Relaxed surfaces of Cu3Mg2Si (P4132)

Miller indices refer to the conventional cell with roughly a = 6.9 Å. A slab's termination, or an adsorbate's site, needn't be the most stable one. Unless it was free, the lattice is the bulk crystal's, which may come from another functional.

A (100) slab (24 Cu, 16 Mg and 8 Si atoms), relaxed in r2SCAN:
48
Lattice="6.9505 0 0 0 6.9505 0 0 0 28.1366" pbc="T T F"
Mg 1.704 5.239 7.308
Si 2.55 2.679 7.984
Cu 4.231 4.437 8.012
Cu 1.035 0.905 8.145
Cu 6.089 5.982 8.108
Mg 3.601 0.095 8.648
Mg 6.813 3.385 8.688
Cu 4.335 2.55 9.633
Si 6.079 0.869 9.663
Cu 2.525 4.262 9.82
Cu 0.862 6.085 9.816
Mg 5.148 5.175 10.509
Mg 1.819 1.693 10.606
Cu 4.41 0.808 11.447
Cu 6.129 2.604 11.379
Si 0.839 4.353 11.483
Cu 2.627 6.03 11.525
Mg 3.528 3.436 12.292
Mg 0.042 0.053 12.354
Cu 6.077 4.402 13.148
Cu 2.665 0.876 13.246
Cu 0.925 2.654 13.174
Si 4.357 6.092 13.204
Mg 5.265 1.788 14.023
Mg 1.686 5.264 14.114
Si 2.593 2.617 14.933
Cu 4.285 4.351 14.891
Cu 0.873 0.927 14.989
Cu 6.026 6.129 14.963
Mg 6.909 3.529 15.782
Mg 3.422 6.911 15.845
Cu 4.324 2.555 16.611
Si 6.112 0.878 16.654
Cu 2.54 4.283 16.69
Cu 0.822 6.079 16.758
Mg 5.132 5.169 17.531
Mg 1.803 1.7 17.627
Cu 4.425 0.787 18.317
Cu 6.089 2.61 18.321
Si 0.871 4.344 18.474
Cu 2.615 6.025 18.503
Mg 0.138 6.86 19.449
Mg 3.349 3.57 19.488
Cu 0.861 2.507 20.028
Cu 5.916 4.38 19.992
Cu 2.719 0.962 20.125
Si 4.4 6.154 20.152
Mg 5.247 1.764 20.829

A (100) slab with H added as an adsorbate (24 Cu, 1 H, 16 Mg and 8 Si atoms), relaxed in r2SCAN with the first 25 atoms held:
49
Lattice="6.9505 0 0 0 6.9505 0 0 0 28.1366" pbc="T T F"
Mg 1.704 5.239 6.058
Si 2.55 2.679 6.734
Cu 4.231 4.437 6.762
Cu 1.035 0.905 6.895
Cu 6.089 5.982 6.858
Mg 3.601 0.095 7.398
Mg 6.813 3.385 7.438
Si 6.079 0.869 8.413
Cu 4.335 2.55 8.383
Cu 2.525 4.262 8.57
Cu 0.862 6.085 8.566
Mg 5.148 5.175 9.259
Mg 1.819 1.693 9.356
Cu 6.129 2.604 10.129
Cu 4.41 0.808 10.197
Si 0.839 4.353 10.233
Cu 2.627 6.03 10.275
Mg 3.528 3.436 11.042
Mg 0.042 0.053 11.104
Cu 0.925 2.654 11.924
Cu 6.077 4.402 11.898
Cu 2.665 0.876 11.996
Si 4.357 6.092 11.954
Mg 5.265 1.788 12.773
Mg 1.686 5.264 12.864
Cu 4.285 4.351 13.649
Si 2.596 2.627 13.683
Cu 6.023 6.134 13.7
Cu 0.872 0.933 13.753
Mg 6.903 3.529 14.543
Mg 3.422 6.907 14.598
Si 6.093 0.869 15.41
Cu 4.324 2.562 15.382
Cu 2.541 4.3 15.446
Cu 0.812 6.069 15.498
Mg 5.139 5.181 16.281
Mg 1.777 1.689 16.354
Cu 4.408 0.79 17.077
Cu 6.109 2.59 17.105
Si 0.854 4.345 17.215
Cu 2.601 6.047 17.276
Mg 3.38 3.579 18.163
Mg 0.113 6.854 18.154
Cu 0.867 2.523 18.819
Cu 5.914 4.375 18.769
Cu 2.736 0.948 18.922
Si 4.4 6.154 18.923
Mg 5.291 1.747 19.591
H 2.302 2.333 19.68

A (100) slab with H added as an adsorbate (24 Cu, 1 H, 16 Mg and 8 Si atoms), relaxed in r2SCAN with the first 25 atoms held:
49
Lattice="6.9505 0 0 0 6.9505 0 0 0 28.1366" pbc="T T F"
Mg 1.704 5.239 6.058
Si 2.55 2.679 6.734
Cu 4.231 4.437 6.762
Cu 1.035 0.905 6.895
Cu 6.089 5.982 6.858
Mg 3.601 0.095 7.398
Mg 6.813 3.385 7.438
Si 6.079 0.869 8.413
Cu 4.335 2.55 8.383
Cu 2.525 4.262 8.57
Cu 0.862 6.085 8.566
Mg 5.148 5.175 9.259
Mg 1.819 1.693 9.356
Cu 6.129 2.604 10.129
Cu 4.41 0.808 10.197
Si 0.839 4.353 10.233
Cu 2.627 6.03 10.275
Mg 3.528 3.436 11.042
Mg 0.042 0.053 11.104
Cu 0.925 2.654 11.924
Cu 6.077 4.402 11.898
Cu 2.665 0.876 11.996
Si 4.357 6.092 11.954
Mg 5.265 1.788 12.773
Mg 1.686 5.264 12.864
Cu 4.28 4.356 13.649
Cu 0.874 0.923 13.736
Si 2.59 2.624 13.675
Cu 6.018 6.133 13.718
Mg 6.913 3.536 14.534
Mg 3.424 6.918 14.628
Si 6.104 0.883 15.395
Cu 4.299 2.544 15.359
Cu 2.541 4.285 15.454
Cu 0.82 6.095 15.525
Mg 5.15 5.172 16.336
Mg 1.776 1.709 16.428
Cu 6.1 2.637 17.01
Cu 4.453 0.816 17.125
Si 0.869 4.344 17.224
Cu 2.634 6.035 17.259
Mg 3.356 3.562 18.222
Mg 0.144 6.863 18.213
Cu 2.702 0.98 18.901
Cu 0.82 2.558 18.893
Cu 5.961 4.352 18.872
Si 4.407 6.153 18.933
Mg 5.24 1.772 19.612
H 6.626 3.216 20.012

A (100) slab with H added as an adsorbate (24 Cu, 1 H, 16 Mg and 8 Si atoms), relaxed in r2SCAN with the first 25 atoms held:
49
Lattice="6.9505 0 0 0 6.9505 0 0 0 28.1366" pbc="T T F"
Mg 1.704 5.239 6.058
Si 2.55 2.679 6.734
Cu 4.231 4.437 6.762
Cu 1.035 0.905 6.895
Cu 6.089 5.982 6.858
Mg 3.601 0.095 7.398
Mg 6.813 3.385 7.438
Si 6.079 0.869 8.413
Cu 4.335 2.55 8.383
Cu 2.525 4.262 8.57
Cu 0.862 6.085 8.566
Mg 5.148 5.175 9.259
Mg 1.819 1.693 9.356
Cu 6.129 2.604 10.129
Cu 4.41 0.808 10.197
Si 0.839 4.353 10.233
Cu 2.627 6.03 10.275
Mg 3.528 3.436 11.042
Mg 0.042 0.053 11.104
Cu 0.925 2.654 11.924
Cu 6.077 4.402 11.898
Cu 2.665 0.876 11.996
Si 4.357 6.092 11.954
Mg 5.265 1.788 12.773
Mg 1.686 5.264 12.864
Si 2.594 2.628 13.674
Cu 4.282 4.355 13.654
Cu 6.026 6.131 13.706
Cu 0.871 0.936 13.754
Mg 6.899 3.531 14.546
Mg 3.417 6.908 14.599
Si 6.106 0.874 15.415
Cu 4.292 2.546 15.367
Cu 2.531 4.307 15.446
Cu 0.815 6.077 15.51
Mg 5.137 5.183 16.278
Mg 1.776 1.696 16.374
Cu 4.419 0.761 17.056
Cu 6.028 2.62 17.08
Si 0.86 4.337 17.218
Cu 2.586 6.055 17.307
Mg 3.368 3.577 18.164
Mg 0.111 6.861 18.206
Cu 0.772 2.491 18.778
Cu 5.924 4.383 18.753
Cu 2.709 0.982 18.913
Si 4.398 6.136 18.902
Mg 5.19 1.761 19.594
H 3.145 2.259 19.779

A (311) slab (60 Cu, 40 Mg and 20 Si atoms), relaxed in r2SCAN with the first 66 atoms held:
120
Lattice="9.8294 0 0 4.9147 16.3003 0 0 0 24.9198" pbc="T T F"
Cu 4.929 11.867 6.195
Cu 2.345 3.679 6.256
Mg 7.363 8.044 6.697
Mg 14.629 16.222 6.742
Mg 9.859 16.283 6.742
Mg 2.533 8.143 6.796
Cu 2.467 1.448 7.005
Si 11.039 5.564 6.99
Si 9.808 9.615 7.009
Cu 4.962 9.66 7.021
Cu 13.455 13.732 6.998
Si 11.045 13.757 7.041
Cu 7.334 1.6 7.122
Mg 4.901 3.012 7.064
Cu 8.602 5.514 7.074
Mg 7.387 11.172 7.097
Mg 12.232 11.175 7.065
Cu 6.089 13.786 7.063
Mg 9.815 2.913 7.219
Cu 6.216 5.538 7.179
Cu 3.591 5.58 7.19
Cu 8.724 13.784 7.167
Cu 9.898 7.427 7.94
Si 7.354 15.576 7.973
Cu 4.933 7.43 8.089
Cu 12.196 15.584 8.055
Mg 7.439 3.724 8.834
Mg 4.905 11.862 8.792
Mg 9.755 11.851 8.827
Mg 2.455 3.609 8.851
Cu 1.233 1.033 9.149
Cu 3.715 1.028 9.113
Si 6.128 1.144 9.113
Si 4.921 5.168 9.122
Cu 9.941 5.188 9.125
Cu 3.71 9.329 9.137
Si 6.151 9.271 9.089
Cu 8.572 9.266 9.062
Cu 11.048 9.361 9.088
Cu 12.211 13.277 9.105
Cu 7.331 13.368 9.133
Cu 8.573 1.086 9.18
Mg 7.432 6.65 9.338
Mg 4.855 14.8 9.338
Mg 2.457 6.74 9.389
Mg 9.829 14.782 9.44
Cu 4.95 2.974 10.101
Cu 9.865 2.953 10.223
Cu 7.301 11.114 10.162
Si 12.287 11.114 10.162
Mg 9.829 7.445 10.884
Mg 12.287 15.487 10.935
Mg 4.855 7.427 10.986
Mg 7.432 15.577 10.986
Cu 3.65 4.827 11.149
Cu 4.986 0.741 11.21
Si 9.829 0.741 11.21
Si 11.058 4.816 11.21
Cu 6.143 4.88 11.18
Cu 8.636 4.87 11.24
Cu 7.336 8.837 11.18
Cu 12.251 8.945 11.24
Cu 11.058 12.902 11.24
Cu 13.551 12.912 11.18
Si 6.143 12.966 11.21
Cu 8.565 12.955 11.271
Mg 9.772 10.355 11.447
Mg 2.51 2.199 11.473
Mg 7.376 2.305 11.468
Mg 4.903 10.324 11.545
Cu 4.962 14.833 12.205
Cu 2.372 6.671 12.265
Si 7.377 6.669 12.282
Cu 9.868 14.805 12.334
Mg 4.936 3.011 12.957
Mg 7.355 11.037 13.02
Mg 9.759 3.003 13.091
Mg 12.362 11.125 13.12
Cu 8.567 0.413 13.228
Cu 1.202 0.434 13.33
Cu 3.734 0.435 13.336
Si 6.151 0.361 13.293
Cu 2.42 4.411 13.275
Cu 7.296 4.499 13.311
Cu 6.135 8.436 13.348
Cu 8.637 8.472 13.284
Si 11.064 8.5 13.327
Cu 5.021 12.576 13.286
Si 9.828 12.602 13.307
Cu 3.655 8.505 13.354
Mg 12.374 14.072 13.505
Mg 4.837 5.937 13.596
Mg 9.82 5.929 13.632
Mg 7.361 14.157 13.639
Cu 9.905 10.373 14.345
Si 2.436 2.226 14.448
Cu 7.287 2.187 14.394
Cu 4.939 10.357 14.481
Cu 3.814 4.007 15.237
Cu 8.467 12.204 15.209
Mg 2.477 6.607 15.339
Cu 11.097 12.314 15.323
Mg 4.944 14.823 15.265
Mg 9.806 14.781 15.334
Cu 12.282 16.154 15.336
Cu 2.486 0.024 15.374
Si 6.134 4.026 15.374
Cu 11.011 4.018 15.361
Cu 8.54 4.064 15.424
Mg 7.316 6.613 15.357
Cu 9.881 8.138 15.405
Si 4.881 8.165 15.415
Si 6.163 12.187 15.368
Cu 3.769 12.337 15.454
Mg 7.442 9.649 15.621
Mg 4.93 1.523 15.656
Mg 9.715 1.576 15.655
Mg 12.291 9.731 15.714
Cu 9.84 5.931 16.231
Si 12.296 14.065 16.279

A (311) slab with H added as an adsorbate (60 Cu, 1 H, 40 Mg and 20 Si atoms), relaxed in r2SCAN with the first 66 atoms held:
121
Lattice="9.8294 0 0 4.9147 16.3003 0 0 0 24.9198" pbc="T T F"
Cu 4.929 11.867 6.195
Cu 2.345 3.679 6.256
Mg 7.363 8.044 6.697
Mg 14.629 16.222 6.742
Mg 9.859 16.283 6.742
Mg 2.533 8.143 6.796
Cu 2.467 1.448 7.005
Si 11.039 5.564 6.99
Si 9.808 9.615 7.009
Cu 4.962 9.66 7.021
Cu 13.455 13.732 6.998
Si 11.045 13.757 7.041
Cu 7.334 1.6 7.122
Mg 4.901 3.012 7.064
Cu 8.602 5.514 7.074
Mg 7.387 11.172 7.097
Mg 12.232 11.175 7.065
Cu 6.089 13.786 7.063
Mg 9.815 2.913 7.219
Cu 6.216 5.538 7.179
Cu 3.591 5.58 7.19
Cu 8.724 13.784 7.167
Cu 9.898 7.427 7.94
Si 7.354 15.576 7.973
Cu 4.933 7.43 8.089
Cu 12.196 15.584 8.055
Mg 7.439 3.724 8.834
Mg 4.905 11.862 8.792
Mg 9.755 11.851 8.827
Mg 2.455 3.609 8.851
Cu 1.233 1.033 9.149
Cu 3.715 1.028 9.113
Si 6.128 1.144 9.113
Si 4.921 5.168 9.122
Cu 9.941 5.188 9.125
Cu 3.71 9.329 9.137
Si 6.151 9.271 9.089
Cu 8.572 9.266 9.062
Cu 11.048 9.361 9.088
Cu 12.211 13.277 9.105
Cu 7.331 13.368 9.133
Cu 8.573 1.086 9.18
Mg 7.432 6.65 9.338
Mg 4.855 14.8 9.338
Mg 2.457 6.74 9.389
Mg 9.829 14.782 9.44
Cu 4.95 2.974 10.101
Cu 9.865 2.953 10.223
Cu 7.301 11.114 10.162
Si 12.287 11.114 10.162
Mg 9.829 7.445 10.884
Mg 12.287 15.487 10.935
Mg 4.855 7.427 10.986
Mg 7.432 15.577 10.986
Cu 3.65 4.827 11.149
Cu 4.986 0.741 11.21
Si 9.829 0.741 11.21
Si 11.058 4.816 11.21
Cu 6.143 4.88 11.18
Cu 8.636 4.87 11.24
Cu 7.336 8.837 11.18
Cu 12.251 8.945 11.24
Cu 11.058 12.902 11.24
Cu 13.551 12.912 11.18
Si 6.143 12.966 11.21
Cu 8.565 12.955 11.271
Mg 9.778 10.356 11.448
Mg 2.514 2.214 11.464
Mg 7.384 2.294 11.478
Mg 4.902 10.328 11.541
Cu 4.968 14.831 12.22
Cu 2.379 6.674 12.261
Si 7.378 6.663 12.28
Cu 9.873 14.803 12.321
Mg 4.936 3.007 12.96
Mg 7.359 11.038 13.02
Mg 9.768 2.987 13.102
Mg 12.362 11.127 13.12
Cu 1.248 0.463 13.225
Si 6.161 0.351 13.285
Cu 8.605 0.399 13.281
Cu 2.422 4.427 13.277
Cu 7.304 4.487 13.317
Cu 6.135 8.437 13.343
Cu 8.638 8.473 13.277
Si 11.067 8.502 13.321
Cu 5.018 12.574 13.289
Si 9.83 12.597 13.3
Cu 3.733 0.391 13.414
Cu 3.656 8.514 13.356
Mg 12.377 14.074 13.51
Mg 4.849 5.934 13.6
Mg 9.821 5.921 13.628
Mg 7.362 14.149 13.614
Cu 9.905 10.373 14.338
Si 2.438 2.242 14.387
Cu 7.306 2.173 14.416
Cu 4.945 10.361 14.484
Cu 3.819 4.003 15.239
Cu 8.473 12.212 15.207
Mg 2.477 6.607 15.324
Cu 11.098 12.312 15.326
Mg 4.95 14.814 15.321
Mg 9.796 14.78 15.309
Cu 12.263 16.148 15.335
Cu 2.386 0.059 15.415
Si 6.141 4.022 15.382
Cu 8.554 4.047 15.434
Cu 11.014 4.004 15.358
Mg 7.321 6.607 15.364
Cu 9.878 8.136 15.402
Si 4.883 8.167 15.414
Si 6.17 12.191 15.371
Cu 3.77 12.342 15.466
Mg 7.448 9.65 15.62
Mg 4.923 1.525 15.654
Mg 9.787 1.541 15.687
Mg 12.285 9.72 15.713
Cu 9.85 5.927 16.223
Si 12.279 14.07 16.286
H 6.041 16.167 16.425

A (311) slab with H added as an adsorbate (60 Cu, 1 H, 40 Mg and 20 Si atoms), relaxed in r2SCAN with the first 66 atoms held:
121
Lattice="9.8294 0 0 4.9147 16.3003 0 0 0 24.9198" pbc="T T F"
Si 12.297 14.06 6.141
Cu 9.84 5.929 6.2
Mg 12.293 9.735 6.725
Mg 4.927 1.52 6.76
Mg 9.716 1.572 6.767
Mg 7.44 9.646 6.801
Cu 2.486 0.022 7.05
Si 6.132 4.024 7.047
Cu 8.541 4.06 7.006
Cu 9.88 8.137 7.022
Si 4.883 8.166 7.013
Cu 3.768 12.333 6.972
Cu 11.01 4.014 7.065
Mg 2.477 6.609 7.088
Mg 7.318 6.612 7.074
Si 6.163 12.185 7.055
Cu 11.099 12.31 7.101
Mg 9.807 14.78 7.092
Cu 12.282 16.152 7.082
Cu 3.808 4.007 7.175
Cu 8.471 12.203 7.207
Mg 4.944 14.82 7.156
Si 2.434 2.223 7.977
Cu 7.287 2.183 8.025
Cu 4.938 10.358 7.95
Cu 9.905 10.372 8.082
Mg 4.839 5.935 8.825
Mg 9.821 5.924 8.797
Mg 7.359 14.155 8.783
Mg 12.372 14.071 8.914
Cu 1.204 0.427 9.097
Cu 3.731 0.432 9.088
Si 6.148 0.356 9.125
Cu 2.42 4.41 9.146
Cu 7.294 4.496 9.113
Cu 6.136 8.437 9.079
Cu 3.657 8.508 9.073
Cu 8.636 8.468 9.141
Si 11.065 8.496 9.099
Cu 5.02 12.577 9.136
Si 9.827 12.606 9.114
Cu 8.568 0.406 9.189
Mg 9.77 2.982 9.338
Mg 12.346 11.132 9.338
Mg 4.915 3 9.44
Mg 7.372 11.042 9.389
Cu 9.865 14.808 10.101
Cu 2.386 6.668 10.162
Si 7.372 6.668 10.162
Cu 4.95 14.829 10.223
Mg 7.372 2.295 10.935
Mg 4.915 10.337 10.884
Mg 2.517 2.205 10.986
Mg 9.77 10.355 10.986
Cu 8.565 12.955 11.149
Cu 4.986 0.741 11.21
Si 9.829 0.741 11.21
Si 11.058 4.816 11.21
Cu 6.143 4.88 11.24
Cu 8.636 4.87 11.18
Cu 7.336 8.837 11.24
Cu 12.251 8.945 11.18
Cu 11.058 12.902 11.18
Cu 13.551 12.912 11.24
Si 6.143 12.966 11.21
Cu 3.65 4.827 11.271
Mg 4.863 7.424 11.447
Mg 7.424 15.562 11.44
Mg 9.822 7.45 11.544
Mg 12.296 15.502 11.491
Cu 9.872 2.945 12.209
Cu 4.941 2.974 12.326
Cu 7.293 11.108 12.27
Si 12.295 11.115 12.267
Mg 2.442 6.729 13.043
Mg 9.834 14.772 12.961
Mg 7.441 6.654 13.087
Mg 4.85 14.785 13.087
Cu 1.239 1.024 13.267
Cu 3.712 1.041 13.342
Si 6.134 1.146 13.304
Cu 8.58 1.087 13.254
Si 4.932 5.177 13.289
Cu 9.936 5.188 13.294
Cu 3.711 9.316 13.282
Si 6.148 9.258 13.331
Cu 11.049 9.356 13.334
Cu 12.209 13.276 13.315
Cu 7.326 13.354 13.295
Cu 8.568 9.257 13.368
Mg 2.468 3.62 13.549
Mg 7.428 3.724 13.573
Mg 9.756 11.846 13.599
Mg 4.903 11.852 13.631
Cu 4.922 7.41 14.338
Si 7.34 15.569 14.445
Cu 12.19 15.576 14.366
Cu 9.894 7.422 14.491
Mg 9.792 2.926 15.171
Cu 3.592 5.525 15.239
Cu 6.218 5.529 15.25
Cu 8.722 13.787 15.249
Cu 7.348 1.6 15.301
Mg 4.921 3.023 15.332
Mg 7.385 11.161 15.325
Cu 2.464 1.416 15.441
Cu 8.602 5.501 15.353
Si 11.044 5.559 15.427
Cu 4.963 9.644 15.4
Si 9.816 9.612 15.416
Mg 12.228 11.162 15.356
Si 11.041 13.745 15.384
Cu 13.443 13.712 15.433
Cu 6.08 13.775 15.362
Mg 2.532 8.123 15.626
Mg 7.357 8.035 15.734
Mg 14.591 16.181 15.669
Mg 9.878 16.276 15.668
Cu 2.328 3.668 16.189
Cu 4.927 11.852 16.23
H 1.62 2.22 16.611

A (311) slab with H added as an adsorbate (60 Cu, 1 H, 40 Mg and 20 Si atoms), relaxed in r2SCAN with the first 66 atoms held:
121
Lattice="9.8294 0 0 4.9147 16.3003 0 0 0 24.9198" pbc="T T F"
Si 12.297 14.06 6.141
Cu 9.84 5.929 6.2
Mg 12.293 9.735 6.725
Mg 4.927 1.52 6.76
Mg 9.716 1.572 6.767
Mg 7.44 9.646 6.801
Cu 2.486 0.022 7.05
Si 6.132 4.024 7.047
Cu 8.541 4.06 7.006
Cu 9.88 8.137 7.022
Si 4.883 8.166 7.013
Cu 3.768 12.333 6.972
Cu 11.01 4.014 7.065
Mg 2.477 6.609 7.088
Mg 7.318 6.612 7.074
Si 6.163 12.185 7.055
Cu 11.099 12.31 7.101
Mg 9.807 14.78 7.092
Cu 12.282 16.152 7.082
Cu 3.808 4.007 7.175
Cu 8.471 12.203 7.207
Mg 4.944 14.82 7.156
Si 2.434 2.223 7.977
Cu 7.287 2.183 8.025
Cu 4.938 10.358 7.95
Cu 9.905 10.372 8.082
Mg 4.839 5.935 8.825
Mg 9.821 5.924 8.797
Mg 7.359 14.155 8.783
Mg 12.372 14.071 8.914
Cu 1.204 0.427 9.097
Cu 3.731 0.432 9.088
Si 6.148 0.356 9.125
Cu 2.42 4.41 9.146
Cu 7.294 4.496 9.113
Cu 6.136 8.437 9.079
Cu 3.657 8.508 9.073
Cu 8.636 8.468 9.141
Si 11.065 8.496 9.099
Cu 5.02 12.577 9.136
Si 9.827 12.606 9.114
Cu 8.568 0.406 9.189
Mg 9.77 2.982 9.338
Mg 12.346 11.132 9.338
Mg 4.915 3 9.44
Mg 7.372 11.042 9.389
Cu 9.865 14.808 10.101
Cu 2.386 6.668 10.162
Si 7.372 6.668 10.162
Cu 4.95 14.829 10.223
Mg 7.372 2.295 10.935
Mg 4.915 10.337 10.884
Mg 2.517 2.205 10.986
Mg 9.77 10.355 10.986
Cu 8.565 12.955 11.149
Cu 4.986 0.741 11.21
Si 9.829 0.741 11.21
Si 11.058 4.816 11.21
Cu 6.143 4.88 11.24
Cu 8.636 4.87 11.18
Cu 7.336 8.837 11.24
Cu 12.251 8.945 11.18
Cu 11.058 12.902 11.18
Cu 13.551 12.912 11.24
Si 6.143 12.966 11.21
Cu 3.65 4.827 11.271
Mg 4.862 7.427 11.444
Mg 7.432 15.558 11.444
Mg 9.824 7.451 11.544
Mg 12.3 15.502 11.485
Cu 9.876 2.943 12.208
Cu 4.937 2.978 12.338
Cu 7.293 11.111 12.273
Si 12.296 11.114 12.263
Mg 2.44 6.726 13.044
Mg 9.845 14.768 12.959
Mg 7.441 6.654 13.083
Mg 4.854 14.794 13.093
Cu 1.243 1.017 13.251
Si 6.143 1.12 13.263
Cu 8.566 1.115 13.302
Si 4.919 5.182 13.29
Cu 9.942 5.189 13.295
Cu 3.712 9.321 13.279
Si 6.151 9.261 13.328
Cu 11.049 9.359 13.335
Cu 12.218 13.262 13.311
Cu 7.336 13.366 13.295
Cu 3.747 1.026 13.359
Cu 8.571 9.258 13.363
Mg 2.452 3.601 13.575
Mg 7.434 3.717 13.584
Mg 4.908 11.858 13.628
Mg 9.76 11.85 13.601
Cu 4.929 7.425 14.328
Cu 12.214 15.555 14.316
Cu 9.896 7.421 14.485
Si 7.357 15.574 14.45
Mg 9.804 2.912 15.203
Cu 6.208 5.526 15.24
Cu 3.599 5.559 15.24
Cu 8.595 5.501 15.35
Mg 7.391 11.167 15.324
Cu 8.736 13.794 15.256
Cu 2.432 1.445 15.41
Cu 7.275 1.562 15.355
Mg 4.891 3.004 15.391
Si 11.037 5.558 15.437
Si 9.812 9.615 15.415
Cu 4.964 9.653 15.398
Mg 12.233 11.173 15.356
Cu 13.462 13.726 15.425
Cu 6.096 13.786 15.367
Si 11.058 13.758 15.381
Mg 2.526 8.133 15.626
Mg 7.359 8.035 15.73
Mg 14.636 16.215 15.684
Mg 9.916 16.281 15.674
Cu 2.342 3.671 16.17
Cu 4.936 11.864 16.225
H 6.045 1.592 16.431

A (111) slab (36 Cu, 24 Mg and 12 Si atoms), relaxed in r2SCAN with the first 36 atoms held:
72
Lattice="9.8294 0 0 4.9147 8.5125 0 0 0 24.9363" pbc="T T F"
Cu 8.562 0.633 6.01
Si 6.157 0.697 5.95
Cu 1.182 0.781 6.01
Cu 3.789 0.844 6.031
Si 2.44 2.832 5.95
Cu 7.204 2.859 6.031
Cu 3.751 4.809 6.031
Si 6.147 4.983 5.95
Cu 5 7.098 6.01
Cu 11.077 4.846 6.172
Cu 8.488 5.009 6.172
Cu 9.924 7.17 6.172
Mg 9.747 2.799 7.284
Mg 12.361 7.042 7.284
Mg 7.38 7.184 7.284
Mg 4.915 2.838 7.45
Cu 7.309 1.348 7.994
Cu 2.427 1.509 7.994
Cu 5.008 5.656 7.994
Si 9.829 5.675 8.002
Mg 0 0 8.404
Mg 4.866 0.049 8.502
Mg 7.354 4.19 8.502
Mg 2.524 4.274 8.502
Cu 9.865 4.236 9.923
Cu 8.565 6.364 9.923
Cu 11.058 6.426 9.923
Cu 2.386 0 9.981
Si 7.372 0 9.981
Si 1.229 2.128 9.981
Cu 3.65 2.149 10.039
Cu 6.143 2.087 10.039
Cu 8.636 2.066 9.981
Cu 4.95 4.277 10.039
Cu 3.722 6.446 9.981
Si 6.143 6.384 9.981
Mg 7.434 4.223 11.463
Mg 12.284 4.327 11.463
Mg 9.77 8.475 11.463
Mg 0 0 11.562
Si 4.915 2.838 11.993
Cu 9.906 2.832 11.991
Cu 7.329 7.031 11.991
Cu 12.253 7.162 11.991
Mg 9.829 5.675 12.415
Mg 2.45 1.345 12.526
Mg 7.44 1.45 12.526
Mg 4.854 5.718 12.526
Cu 4.941 1.396 13.93
Cu 3.653 3.535 13.93
Cu 6.15 3.581 13.93
Cu 8.641 3.604 13.998
Si 11.056 3.551 13.992
Si 7.377 5.675 13.992
Cu 12.217 5.681 13.998
Cu 8.63 7.739 13.998
Si 11.055 7.799 13.992
Cu 9.866 1.428 14.055
Cu 6.133 7.767 14.055
Cu 13.489 7.83 14.055
Mg 2.507 1.379 15.531
Mg 7.382 1.482 15.531
Mg 4.855 5.652 15.531
Mg 9.829 5.675 15.604
Cu 12.247 4.201 15.993
Cu 7.344 4.319 15.993
Cu 9.897 8.505 15.993
Si 0 0 16.069
Mg 4.915 2.838 16.437
Mg 9.859 2.858 16.534
Mg 7.375 7.058 16.534
Mg 12.255 7.109 16.534

A (111) slab (36 Cu, 24 Mg and 12 Si atoms), relaxed in r2SCAN with the first 36 atoms held:
72
Lattice="9.8294 0 0 4.9147 8.5125 0 0 0 24.9363" pbc="T T F"
Mg 9.858 2.856 5.906
Mg 7.374 7.06 5.906
Mg 12.257 7.109 5.906
Mg 4.915 2.838 6.003
Si 0 0 6.372
Cu 12.246 4.195 6.447
Cu 7.34 4.322 6.447
Cu 9.903 8.508 6.447
Mg 9.829 5.675 6.837
Mg 2.507 1.376 6.913
Mg 7.384 1.483 6.913
Mg 4.853 5.653 6.913
Cu 9.864 1.428 8.388
Si 11.055 3.549 8.447
Cu 8.639 3.606 8.441
Si 7.375 5.676 8.447
Cu 12.217 5.679 8.441
Cu 8.632 7.74 8.441
Cu 6.134 7.768 8.388
Si 11.057 7.8 8.447
Cu 13.49 7.829 8.388
Cu 4.943 1.397 8.511
Cu 3.653 3.534 8.511
Cu 6.149 3.582 8.511
Mg 2.457 1.35 9.923
Mg 7.432 1.453 9.923
Mg 4.855 5.709 9.923
Mg 9.829 5.675 10.02
Si 4.915 2.838 10.449
Cu 9.901 2.838 10.449
Cu 7.336 7.032 10.449
Cu 12.251 7.156 10.449
Mg 0 0 10.877
Mg 7.432 4.222 10.975
Mg 12.287 4.325 10.975
Mg 9.77 8.478 10.975
Cu 3.656 2.144 12.381
Cu 6.144 2.094 12.381
Cu 4.943 4.274 12.381
Cu 2.381 0.001 12.486
Cu 8.638 2.061 12.486
Si 11.039 2.121 12.453
Cu 9.865 4.226 12.543
Si 6.146 6.405 12.453
Cu 8.556 6.369 12.543
Cu 11.067 6.431 12.543
Cu 3.725 6.45 12.486
Si 12.303 8.5 12.453
Mg 4.867 0.05 13.937
Mg 7.353 4.19 13.937
Mg 2.524 4.273 13.937
Mg 0 0 14.046
Cu 7.296 1.342 14.445
Cu 2.429 1.523 14.445
Cu 5.019 5.647 14.445
Si 9.829 5.675 14.452
Mg 4.915 2.838 14.982
Mg 9.745 2.799 15.167
Mg 12.362 7.039 15.167
Mg 7.381 7.186 15.167
Cu 11.08 4.847 16.28
Cu 8.487 5.007 16.28
Cu 9.922 7.172 16.28
Cu 8.559 0.632 16.435
Cu 1.183 0.784 16.435
Cu 3.79 0.848 16.411
Cu 7.2 2.859 16.411
Cu 3.754 4.806 16.411
Cu 5.002 7.096 16.435
Si 6.156 0.698 16.495
Si 2.441 2.833 16.495
Si 6.147 4.982 16.495
